Relaxed structures from a DFT study of Al(C2H5)3 adsorbed on Al/Ni-terminated NiAl(110) precovered with 1.8 (Cp) per nm²

They can include metastable forms and reference structures, such as a clean host or a free molecule. Learned potentials proposed many of the starting structures, and made any amorphous part.

A slab (Al57C21H30Ni56), relaxed in rev-vdW-DF2 with the first 56 atoms held:
164
Lattice="14.112 0 0 -4.704 11.6418 0 0 0 25" pbc="T T F"
Ni 0 0 6
Ni 7.056 0 6
Al 4.704 0.832 6
Al 11.76 0.832 6
Ni 2.352 1.663 6
Ni 9.408 1.663 6
Al 0 2.495 6
Al 7.056 2.495 6
Ni 4.704 3.326 6
Ni 11.76 3.326 6
Al 2.352 4.158 6
Al 9.408 4.158 6
Ni 0 4.989 6
Ni 7.056 4.989 6
Al -2.352 5.821 6
Al 4.704 5.821 6
Ni 2.352 6.652 6
Ni 9.408 6.652 6
Al 0 7.484 6
Al 7.056 7.484 6
Ni -2.352 8.316 6
Ni 4.704 8.316 6
Al 2.352 9.147 6
Al 9.408 9.147 6
Ni 0 9.979 6
Ni 7.056 9.979 6
Al -2.352 10.81 6
Al 4.704 10.81 6
Ni 3.528 0 8.037
Ni 10.584 0 8.037
Al 1.176 0.832 8.037
Al 8.232 0.832 8.037
Ni 5.88 1.663 8.037
Ni 12.936 1.663 8.037
Al 3.528 2.495 8.037
Al 10.584 2.495 8.037
Ni 1.176 3.326 8.037
Ni 8.232 3.326 8.037
Al -1.176 4.158 8.037
Al 5.88 4.158 8.037
Ni 3.528 4.989 8.037
Ni 10.584 4.989 8.037
Al 1.176 5.821 8.037
Al 8.232 5.821 8.037
Ni -1.176 6.652 8.037
Ni 5.88 6.652 8.037
Al 3.528 7.484 8.037
Al 10.584 7.484 8.037
Ni 1.176 8.316 8.037
Ni 8.232 8.316 8.037
Al -1.176 9.147 8.037
Al 5.88 9.147 8.037
Ni -3.528 9.979 8.037
Ni 3.528 9.979 8.037
Al 1.176 10.81 8.037
Al 8.232 10.81 8.037
Al 4.707 0.821 9.987
Al 7.053 2.495 10.043
Ni 4.702 3.338 10.021
Ni 11.796 3.314 10.046
Al 9.421 4.159 10.019
Ni 2.343 6.642 9.997
Ni 9.41 6.649 10.049
Al 0.003 7.476 10.039
Al 9.415 9.137 9.995
Ni -0.014 9.945 10.045
Ni 7.04 10.002 10.039
Al -2.344 10.792 10.045
Ni 0.015 0.028 10.078
Al 11.768 0.837 10.108
Ni 9.404 1.622 10.076
Ni 2.326 1.657 10.093
Al 0.01 2.492 10.139
Al 2.334 4.133 10.065
Ni 0.014 4.981 10.073
Ni 7.054 4.999 10.148
Al -2.339 5.838 10.053
Al 4.724 5.827 10.074
Al 7.052 7.467 10.08
Ni -2.315 8.314 10.082
Ni 4.696 8.314 10.093
Al 2.356 9.14 10.092
Al 4.698 10.801 10.146
Ni 2.381 11.625 10.09
Ni 5.827 1.613 11.914
Ni 8.24 3.383 11.929
Ni 3.52 4.958 11.942
Ni 8.304 8.333 11.94
Ni -3.537 9.908 11.914
Ni -1.117 11.628 11.908
Ni 10.588 4.993 11.953
Ni -1.103 6.698 12.043
Ni 1.092 8.267 12
Al 3.566 2.47 12.094
Al 10.553 2.544 12.058
Al -1.201 4.226 12.098
Al 1.206 5.83 12.112
Ni 5.904 6.619 12.127
Al 3.476 7.414 12.079
Al 5.936 9.114 12.071
Al 1.155 10.77 12.086
Al 8.289 10.766 12.064
Al 1.264 0.71 12.186
Al 8.164 0.922 12.171
Ni 12.902 1.701 12.166
Ni 1.217 3.365 12.168
Al 5.864 4.075 12.196
Al 8.29 5.839 12.227
Al 10.621 7.456 12.154
Ni 3.502 9.864 12.178
Ni 5.97 11.62 12.159
Al -1.219 9.196 12.502
C 10.018 0.376 14.146
C -0.944 2.629 14.108
C 0.297 3.433 14.121
C 4.483 9.813 14.093
C 5.716 10.64 14.078
C 8.554 0.446 14.206
C 0.899 1.16 14.246
C 13.551 1.248 14.178
C 1.398 2.531 14.208
C 3.366 10.706 14.168
C 6.184 6.285 14.331
Al -0.451 7.402 14.39
H -2.486 9.711 14.443
H 12.233 3.016 14.52
H 0.329 4.442 14.527
H 4.468 4.854 14.524
C 5.546 5.004 14.475
H 5.681 7.229 14.535
H 4.451 8.821 14.546
H 6.651 10.271 14.506
H 12.904 0.464 14.569
H 10.651 1.161 14.562
H 2.38 2.819 14.584
H 10.744 5.682 14.621
C 7.591 6.069 14.569
H 2.401 10.413 14.578
H -0.675 11.449 14.566
C 6.543 4.033 14.726
H 8.323 6.864 14.713
C -1.456 9.41 14.719
H 1.403 0.38 14.82
H 8.051 1.2 14.814
C 7.798 4.695 14.795
H 1.99 8.325 14.769
H 6.367 2.97 14.878
H 2.307 5.801 14.874
H 8.759 4.22 14.979
C -0.685 10.609 15.281
C 1.299 7.692 15.35
C 11.05 6.201 15.548
H 10.599 7.209 15.509
H 0.365 10.357 15.496
H -1.665 8.709 15.554
H -1.139 5.233 15.704
C -1.541 6.26 15.659
C 2.014 6.396 15.76
H -1.13 10.972 16.224
H 2.94 6.58 16.333
H 1.048 8.268 16.263
H 10.577 5.672 16.395
H 1.372 5.754 16.386
H -1.257 6.711 16.633

A slab (Al57C21H30Ni56), relaxed in rev-vdW-DF2 with the first 56 atoms held:
164
Lattice="14.112 0 0 -4.704 11.6418 0 0 0 25" pbc="T T F"
Ni 0 0 6
Ni 7.056 0 6
Al 4.704 0.832 6
Al 11.76 0.832 6
Ni 2.352 1.663 6
Ni 9.408 1.663 6
Al 0 2.495 6
Al 7.056 2.495 6
Ni 4.704 3.326 6
Ni 11.76 3.326 6
Al 2.352 4.158 6
Al 9.408 4.158 6
Ni 0 4.989 6
Ni 7.056 4.989 6
Al -2.352 5.821 6
Al 4.704 5.821 6
Ni 2.352 6.652 6
Ni 9.408 6.652 6
Al 0 7.484 6
Al 7.056 7.484 6
Ni -2.352 8.316 6
Ni 4.704 8.316 6
Al 2.352 9.147 6
Al 9.408 9.147 6
Ni 0 9.979 6
Ni 7.056 9.979 6
Al -2.352 10.81 6
Al 4.704 10.81 6
Ni 3.528 0 8.037
Ni 10.584 0 8.037
Al 1.176 0.832 8.037
Al 8.232 0.832 8.037
Ni 5.88 1.663 8.037
Ni 12.936 1.663 8.037
Al 3.528 2.495 8.037
Al 10.584 2.495 8.037
Ni 1.176 3.326 8.037
Ni 8.232 3.326 8.037
Al -1.176 4.158 8.037
Al 5.88 4.158 8.037
Ni 3.528 4.989 8.037
Ni 10.584 4.989 8.037
Al 1.176 5.821 8.037
Al 8.232 5.821 8.037
Ni -1.176 6.652 8.037
Ni 5.88 6.652 8.037
Al 3.528 7.484 8.037
Al 10.584 7.484 8.037
Ni 1.176 8.316 8.037
Ni 8.232 8.316 8.037
Al -1.176 9.147 8.037
Al 5.88 9.147 8.037
Ni -3.528 9.979 8.037
Ni 3.528 9.979 8.037
Al 1.176 10.81 8.037
Al 8.232 10.81 8.037
Ni 2.374 1.675 10.041
Al 7.042 2.49 10.016
Ni 4.698 3.352 10.042
Al 2.363 4.175 10.049
Ni 0.032 5.006 10.002
Ni 7.047 4.976 10.048
Ni 2.357 6.661 10.048
Al 0.014 7.501 10.017
Al 7.035 7.476 10.026
Ni 4.672 8.3 10.029
Al 2.345 9.148 10.036
Al 9.403 9.13 10.036
Ni 2.326 11.637 10.027
Ni 14.082 0.002 10.075
Al 4.69 0.836 10.092
Ni 9.401 1.63 10.065
Al -0.007 2.498 10.074
Ni 11.764 3.335 10.107
Al 9.409 4.163 10.081
Al 4.688 5.819 10.057
Al 11.748 5.826 10.077
Ni 9.407 6.628 10.144
Ni -2.339 8.33 10.062
Ni -0.002 10.007 10.143
Ni 7.058 10.007 10.088
Al -2.325 10.838 10.062
Al 4.71 10.809 10.073
Al 11.76 0.837 10.154
Ni 8.159 3.285 11.948
Ni -1.097 6.705 11.924
Ni 1.177 8.332 11.948
Ni 8.201 8.251 11.93
Ni -3.519 9.977 11.905
Ni 5.894 1.717 11.958
Ni 1.228 3.369 11.971
Ni 3.518 5.029 12.046
Ni 5.848 6.642 11.96
Ni 3.486 9.938 11.951
Ni 3.536 0.021 12.141
Al 8.153 0.814 12.124
Al 1.18 0.869 12.053
Al 10.534 2.501 12.077
Al 3.54 2.555 12.142
Al -1.103 4.256 12.068
Ni 10.575 5.006 12.11
Al 5.846 9.097 12.082
Ni 12.958 1.811 12.167
Al 5.847 4.172 12.191
Al 8.158 5.795 12.21
Al 1.197 5.853 12.203
Al 10.595 7.521 12.197
Al -1.172 9.131 12.227
Al 8.279 10.713 12.178
Ni 5.753 11.622 12.16
Al 3.516 7.486 12.331
Al 1.215 10.814 12.251
C 10.717 0.999 14.069
C 13.072 1.008 14.146
C 11.924 1.864 14.064
C 6.456 11.28 14.153
C 7.921 11.255 14.203
C 10.506 5.389 14.288
C -1.025 11.372 14.318
H 3.348 8.502 14.401
H 3.054 0.601 14.524
H 9.771 1.334 14.501
H 11.921 2.852 14.526
H 0.828 3.463 14.477
H 11.286 4.658 14.498
C 9.105 5.148 14.505
C 10.713 6.805 14.508
C -1.476 10.016 14.542
H 5.719 0.615 14.638
H -0.093 1.339 14.574
H 8.637 4.165 14.553
Al 3.274 5.643 14.577
H -2.42 7.26 14.645
H -2.524 9.725 14.608
H 5.841 10.482 14.568
C 0.398 11.363 14.561
H 4.532 2.598 14.7
H 5.809 7.966 14.742
H 0.658 6.05 14.812
C 8.473 6.38 14.78
C 9.466 7.393 14.798
H 8.443 10.53 14.832
C -0.359 9.219 14.862
C 0.794 10.05 14.869
H 7.415 6.521 14.987
C 3.668 7.645 15.026
H 9.29 8.448 14.999
H -0.361 8.152 15.077
H 1.806 9.725 15.094
H 5.656 4.841 15.216
C 1.396 5.398 15.322
C 0.83 3.985 15.456
C 4.648 4.588 15.597
C 5.07 7.935 15.564
C 4.505 3.069 15.7
H -0.209 3.968 15.835
H 2.931 7.668 15.856
H 1.433 3.37 16.143
H 5.125 8.905 16.092
H 3.553 2.774 16.167
H 5.314 2.599 16.288
H 1.505 5.849 16.331
H 5.41 7.165 16.272
H 4.606 5.021 16.617

A slab (Al57C21H30Ni56), relaxed in rev-vdW-DF2 with the first 56 atoms held:
164
Lattice="14.112 0 0 -4.704 11.6418 0 0 0 25" pbc="T T F"
Ni 0 0 6
Ni 7.056 0 6
Al 4.704 0.832 6
Al 11.76 0.832 6
Ni 2.352 1.663 6
Ni 9.408 1.663 6
Al 0 2.495 6
Al 7.056 2.495 6
Ni 4.704 3.326 6
Ni 11.76 3.326 6
Al 2.352 4.158 6
Al 9.408 4.158 6
Ni 0 4.989 6
Ni 7.056 4.989 6
Al -2.352 5.821 6
Al 4.704 5.821 6
Ni 2.352 6.652 6
Ni 9.408 6.652 6
Al 0 7.484 6
Al 7.056 7.484 6
Ni -2.352 8.316 6
Ni 4.704 8.316 6
Al 2.352 9.147 6
Al 9.408 9.147 6
Ni 0 9.979 6
Ni 7.056 9.979 6
Al -2.352 10.81 6
Al 4.704 10.81 6
Ni 3.528 0 8.037
Ni 10.584 0 8.037
Al 1.176 0.832 8.037
Al 8.232 0.832 8.037
Ni 5.88 1.663 8.037
Ni 12.936 1.663 8.037
Al 3.528 2.495 8.037
Al 10.584 2.495 8.037
Ni 1.176 3.326 8.037
Ni 8.232 3.326 8.037
Al -1.176 4.158 8.037
Al 5.88 4.158 8.037
Ni 3.528 4.989 8.037
Ni 10.584 4.989 8.037
Al 1.176 5.821 8.037
Al 8.232 5.821 8.037
Ni -1.176 6.652 8.037
Ni 5.88 6.652 8.037
Al 3.528 7.484 8.037
Al 10.584 7.484 8.037
Ni 1.176 8.316 8.037
Ni 8.232 8.316 8.037
Al -1.176 9.147 8.037
Al 5.88 9.147 8.037
Ni -3.528 9.979 8.037
Ni 3.528 9.979 8.037
Al 1.176 10.81 8.037
Al 8.232 10.81 8.037
Al 4.694 0.814 10.002
Ni 2.321 1.664 10.047
Al 7.064 2.487 10.042
Al 9.42 4.171 9.997
Al -2.358 5.833 10.048
Ni 2.373 6.627 10.033
Ni 9.415 6.676 10.027
Al 0.003 7.482 10.016
Ni -2.356 8.319 10.044
Al 9.416 9.149 10.042
Ni 0 9.964 10.028
Ni 7.051 10.003 10.045
Ni 14.1 0.004 10.068
Al 11.767 0.837 10.118
Ni 9.425 1.646 10.053
Al -0.004 2.487 10.14
Ni 4.714 3.347 10.083
Ni 11.8 3.326 10.086
Al 2.35 4.147 10.093
Ni -0.015 4.949 10.086
Ni 7.037 4.991 10.102
Al 4.716 5.813 10.136
Al 7.055 7.465 10.081
Ni 4.715 8.316 10.098
Al 2.367 9.155 10.078
Al -2.352 10.791 10.055
Al 4.702 10.813 10.104
Ni 2.369 11.619 10.081
Ni 5.847 1.584 11.912
Ni 8.305 3.366 11.915
Ni 10.547 5.009 11.944
Ni -1.173 6.71 11.94
Ni 1.138 8.297 11.961
Ni 8.29 8.325 11.979
Ni -3.528 9.922 12.036
Ni -1.155 11.631 11.956
Al 1.216 0.75 12.101
Al 3.562 2.43 12.061
Al 10.58 2.526 12.074
Ni 1.235 3.309 12.147
Ni 3.46 4.968 12.143
Al 8.274 5.842 12.121
Al 1.133 5.861 12.055
Al 3.484 7.465 12.068
Al 5.959 9.133 12.058
Ni 3.551 9.928 12.146
Al 1.144 10.774 12.122
Al 8.271 10.755 12.126
Ni 5.869 11.636 12.13
Al 8.182 0.921 12.157
Ni 12.958 1.588 12.186
Al 5.965 4.034 12.177
Al -1.25 4.26 12.189
Ni 5.901 6.712 12.186
Al -1.176 9.158 12.176
Al 10.606 7.475 12.25
C -0.133 1.559 14.116
C 1.051 2.444 14.104
C 4.102 4.518 14.146
C 3.666 5.883 14.072
C 4.875 6.741 14.093
C 4.949 10.283 14.057
C 10.123 0.012 14.198
C 12.818 2.398 14.194
C -0.875 3.795 14.238
C 0.585 3.795 14.172
C 5.564 4.489 14.225
C 6.015 5.875 14.191
H 5.607 9.459 14.35
C 3.518 10.26 14.27
C 8.956 0.8 14.545
H 2.006 2.11 14.516
H 3.486 3.714 14.549
H 2.722 6.233 14.496
H 11.112 0.219 14.606
H -0.09 0.562 14.555
H 11.863 2.072 14.603
H 1.184 4.622 14.552
H 6.97 6.192 14.608
H -1.216 6.992 14.562
H 4.854 7.721 14.569
H 2.951 9.385 14.587
C 3.13 11.61 14.591
H 7.475 8.235 14.695
Al -3.649 9.412 14.654
H 6.82 0.285 14.835
H 8.965 1.862 14.789
H 6.092 3.728 14.803
H -1.427 4.549 14.8
H -2.229 11.64 14.812
H 10.394 6.685 14.922
H 8.102 10.656 14.89
H -1.214 10.236 14.993
C -2.189 10.655 15.31
C 10.93 7.547 15.358
C -1.698 7.216 15.533
C 8.658 9.886 15.46
C 7.734 8.684 15.672
H -1.136 8.057 15.97
H -1.533 6.343 16.191
H 6.791 8.94 16.192
H 8.219 7.892 16.265
H 10.47 7.674 16.362
H 8.88 10.362 16.436
C -2.22 10.821 16.837
H -3.137 11.335 17.17
H -1.366 11.409 17.219
H -2.196 9.85 17.358

A slab (Al57C21H30Ni56), relaxed in rev-vdW-DF2 with the first 56 atoms held:
164
Lattice="14.112 0 0 -4.704 11.6418 0 0 0 25" pbc="T T F"
Ni 0 0 6
Ni 7.056 0 6
Al 4.704 0.832 6
Al 11.76 0.832 6
Ni 2.352 1.663 6
Ni 9.408 1.663 6
Al 0 2.495 6
Al 7.056 2.495 6
Ni 4.704 3.326 6
Ni 11.76 3.326 6
Al 2.352 4.158 6
Al 9.408 4.158 6
Ni 0 4.989 6
Ni 7.056 4.989 6
Al -2.352 5.821 6
Al 4.704 5.821 6
Ni 2.352 6.652 6
Ni 9.408 6.652 6
Al 0 7.484 6
Al 7.056 7.484 6
Ni -2.352 8.316 6
Ni 4.704 8.316 6
Al 2.352 9.147 6
Al 9.408 9.147 6
Ni 0 9.979 6
Ni 7.056 9.979 6
Al -2.352 10.81 6
Al 4.704 10.81 6
Ni 3.528 0 8.037
Ni 10.584 0 8.037
Al 1.176 0.832 8.037
Al 8.232 0.832 8.037
Ni 5.88 1.663 8.037
Ni 12.936 1.663 8.037
Al 3.528 2.495 8.037
Al 10.584 2.495 8.037
Ni 1.176 3.326 8.037
Ni 8.232 3.326 8.037
Al -1.176 4.158 8.037
Al 5.88 4.158 8.037
Ni 3.528 4.989 8.037
Ni 10.584 4.989 8.037
Al 1.176 5.821 8.037
Al 8.232 5.821 8.037
Ni -1.176 6.652 8.037
Ni 5.88 6.652 8.037
Al 3.528 7.484 8.037
Al 10.584 7.484 8.037
Ni 1.176 8.316 8.037
Ni 8.232 8.316 8.037
Al -1.176 9.147 8.037
Al 5.88 9.147 8.037
Ni -3.528 9.979 8.037
Ni 3.528 9.979 8.037
Al 1.176 10.81 8.037
Al 8.232 10.81 8.037
Ni 0.03 0.003 10.022
Al 11.775 0.836 10.023
Al 0.006 2.506 10.037
Ni 4.691 3.302 10.013
Ni 11.759 3.342 10.04
Al 2.35 4.148 10.036
Ni 0.014 5 10.042
Al -2.318 5.835 10.045
Ni 2.332 6.63 10.024
Ni -2.34 8.323 10.011
Al 2.324 9.121 10.04
Ni 2.346 11.638 10.024
Al 4.681 0.808 10.068
Al 7.079 2.498 10.073
Al 9.406 4.146 10.084
Ni 7.05 4.985 10.101
Al 4.715 5.819 10.072
Ni 9.411 6.674 10.055
Al 0.002 7.479 10.051
Ni 4.724 8.302 10.101
Al 9.389 9.14 10.065
Ni -0.014 9.976 10.065
Ni 7.048 9.954 10.088
Al -2.335 10.825 10.074
Al 4.696 10.811 10.052
Ni 2.364 1.653 10.162
Ni 9.409 1.674 10.155
Al 7.055 7.481 10.157
Ni 10.612 0.058 11.933
Ni 5.87 1.626 11.925
Ni 12.951 1.686 11.942
Ni 10.654 5.026 11.944
Ni 3.476 9.932 11.927
Ni -3.522 9.967 11.939
Ni 1.189 3.32 11.961
Ni 3.478 4.96 11.952
Ni -1.106 6.666 12.034
Ni 1.108 8.265 12.037
Ni 8.257 3.291 12.125
Al 5.825 4.086 12.087
Al 8.284 5.803 12.079
Al 3.465 7.453 12.094
Al 10.679 7.474 12.102
Al -1.187 9.129 12.117
Al 1.194 10.774 12.125
Al 8.248 10.859 12.087
Ni -1.182 11.638 12.132
Al 8.217 0.75 12.2
Al 1.122 0.835 12.229
Al 3.54 2.53 12.247
Al 10.657 2.523 12.22
Al -1.145 4.163 12.167
Ni 5.838 6.54 12.163
Ni 8.374 8.308 12.171
Al 5.822 9.235 12.181
Al 1.19 5.792 12.273
C 6.844 6.447 14.076
C 8.085 7.264 14.073
C 5.732 7.343 14.159
C 7.691 8.643 14.16
C 6.227 8.721 14.21
C 3.261 0.227 14.308
C 8.553 2.941 14.328
C 1.827 0.282 14.482
C 8.053 1.603 14.509
C 9.979 2.873 14.538
H 7.963 3.833 14.532
H 6.807 5.449 14.515
H 9.017 6.898 14.509
H -0.857 10.98 14.541
H 7.001 1.335 14.595
C 3.737 1.567 14.552
H 4.764 7.051 14.566
Al 0.12 7.477 14.554
H -2.962 8.95 14.57
H 3.147 9.06 14.617
H 8.335 9.411 14.588
H -3.518 11.049 14.565
H 4.785 1.843 14.655
H 10.63 3.74 14.652
C 9.146 0.745 14.755
C 10.33 1.528 14.777
C 1.455 1.61 14.759
C 2.635 2.405 14.803
H -0.251 4.119 14.816
H 1.96 5.433 14.751
H 5.727 9.468 14.831
H 11.338 1.156 14.947
H 0.442 1.963 14.932
H 0.878 10.037 14.859
H 4.373 11.315 14.928
H 2.679 3.47 15.017
H -2.284 6.521 15.018
C 1.064 5.807 15.281
C -1.711 7.372 15.427
C 1.099 9.076 15.36
C -2.599 8.606 15.559
C 2.61 8.972 15.58
C 0.155 4.651 15.697
H 2.899 8.007 16.03
H -2.059 9.453 16.012
H 1.475 6.291 16.193
H 10.616 8.429 16.181
H 2.997 9.765 16.245
H 0.676 3.9 16.315
H -0.71 5.001 16.278
H 0.59 9.139 16.346
H -1.401 7.057 16.446

A slab (Al57C21H30Ni56), relaxed in rev-vdW-DF2 with the first 56 atoms held:
164
Lattice="14.112 0 0 -4.704 11.6418 0 0 0 25" pbc="T T F"
Ni 0 0 6
Ni 7.056 0 6
Al 4.704 0.832 6
Al 11.76 0.832 6
Ni 2.352 1.663 6
Ni 9.408 1.663 6
Al 0 2.495 6
Al 7.056 2.495 6
Ni 4.704 3.326 6
Ni 11.76 3.326 6
Al 2.352 4.158 6
Al 9.408 4.158 6
Ni 0 4.989 6
Ni 7.056 4.989 6
Al -2.352 5.821 6
Al 4.704 5.821 6
Ni 2.352 6.652 6
Ni 9.408 6.652 6
Al 0 7.484 6
Al 7.056 7.484 6
Ni -2.352 8.316 6
Ni 4.704 8.316 6
Al 2.352 9.147 6
Al 9.408 9.147 6
Ni 0 9.979 6
Ni 7.056 9.979 6
Al -2.352 10.81 6
Al 4.704 10.81 6
Ni 3.528 0 8.037
Ni 10.584 0 8.037
Al 1.176 0.832 8.037
Al 8.232 0.832 8.037
Ni 5.88 1.663 8.037
Ni 12.936 1.663 8.037
Al 3.528 2.495 8.037
Al 10.584 2.495 8.037
Ni 1.176 3.326 8.037
Ni 8.232 3.326 8.037
Al -1.176 4.158 8.037
Al 5.88 4.158 8.037
Ni 3.528 4.989 8.037
Ni 10.584 4.989 8.037
Al 1.176 5.821 8.037
Al 8.232 5.821 8.037
Ni -1.176 6.652 8.037
Ni 5.88 6.652 8.037
Al 3.528 7.484 8.037
Al 10.584 7.484 8.037
Ni 1.176 8.316 8.037
Ni 8.232 8.316 8.037
Al -1.176 9.147 8.037
Al 5.88 9.147 8.037
Ni -3.528 9.979 8.037
Ni 3.528 9.979 8.037
Al 1.176 10.81 8.037
Al 8.232 10.81 8.037
Al 4.685 0.818 10.014
Al 11.772 0.845 10.049
Ni 2.354 1.662 9.999
Al 0.015 2.5 10.019
Ni 11.772 3.351 10.042
Ni -0.009 4.981 10.025
Al -2.339 5.833 10.022
Ni 9.402 6.689 10.035
Al 0.001 7.481 10.038
Ni 4.72 8.276 10.045
Al 2.344 9.135 10.033
Ni 0.011 9.979 10.024
Al 4.698 10.798 10.019
Ni 2.329 11.622 10.034
Ni 9.414 1.674 10.127
Al 7.072 2.485 10.09
Ni 4.71 3.334 10.098
Al 2.361 4.156 10.088
Al 9.4 4.151 10.065
Ni 7.013 4.973 10.114
Al 4.699 5.802 10.146
Ni 2.357 6.618 10.074
Al 7.059 7.479 10.101
Ni -2.355 8.342 10.072
Al 9.419 9.161 10.149
Ni 7.105 9.971 10.076
Al -2.357 10.807 10.093
Ni 9.411 11.623 10.107
Ni 10.535 0.022 11.924
Ni 5.799 1.57 11.93
Ni 13.002 1.723 11.94
Ni 10.649 5.017 11.935
Ni 3.506 9.96 11.944
Ni 3.58 0.003 11.986
Ni 1.132 3.31 11.98
Al 8.284 5.781 12.029
Ni -1.187 6.658 11.97
Ni 1.184 8.297 11.966
Al 8.181 0.772 12.136
Al 1.224 0.863 12.12
Al 3.482 2.455 12.116
Ni 8.323 3.272 12.106
Al 1.084 5.822 12.132
Al 10.62 7.447 12.106
Al 3.499 7.52 12.1
Al -1.089 9.14 12.134
Al 5.845 9.201 12.057
Al 10.684 2.499 12.19
Al 5.914 4.04 12.173
Al -1.161 4.179 12.205
Ni 3.388 5.01 12.174
Ni 5.894 6.702 12.157
Ni 8.237 8.262 12.159
Ni -3.402 9.969 12.182
Al 1.182 10.764 12.213
Al 8.173 10.921 12.194
C 6.032 5.909 14.146
C 3.683 6.033 14.089
C 4.936 6.828 14.087
C 9.205 8.136 14.09
C 10.433 8.967 14.105
C 5.51 4.532 14.192
C 4.044 4.648 14.158
C 8.081 9.024 14.158
C -4.083 10.338 14.188
C 8.565 10.407 14.224
C 8.037 1.74 14.447
C 8.625 3.04 14.351
H 6.968 1.54 14.516
C 10.045 2.876 14.539
H 2.76 6.427 14.519
H 9.2 7.129 14.512
H 4.965 7.83 14.52
H -2.74 8.6 14.522
H 3.389 3.892 14.589
H 8.103 3.971 14.564
H 7.003 6.178 14.565
H 7.114 8.732 14.572
H -3.444 11.117 14.604
H 4.283 11.349 14.595
C 9.082 0.792 14.676
C 10.319 1.507 14.7
H 10.748 3.696 14.679
H 11.302 1.072 14.855
H 5.969 3.79 14.853
H 8.064 11.139 14.862
H 3.171 9.49 15.019
H 1.846 8.73 15.898
C 2.744 9.361 16.031
H 1.666 11.251 16.108
H 5.998 10.396 16.295
H 3.471 8.778 16.62
C 2.435 10.713 16.695
H 6.622 2.643 16.831
Al 8.725 0.241 17.016
H 11.883 0.929 17.083
C 5.748 10.904 17.25
H 9.132 2.752 17.392
C 11.66 0.074 17.743
H 1.956 10.533 17.677
H 7.878 11.115 17.818
C 8.456 2.016 17.867
C 7.013 2.545 17.858
H 5.557 10.072 17.956
H 6.915 3.536 18.333
H 6.327 1.865 18.387
H 11.471 0.5 18.741
H 8.814 1.948 18.913
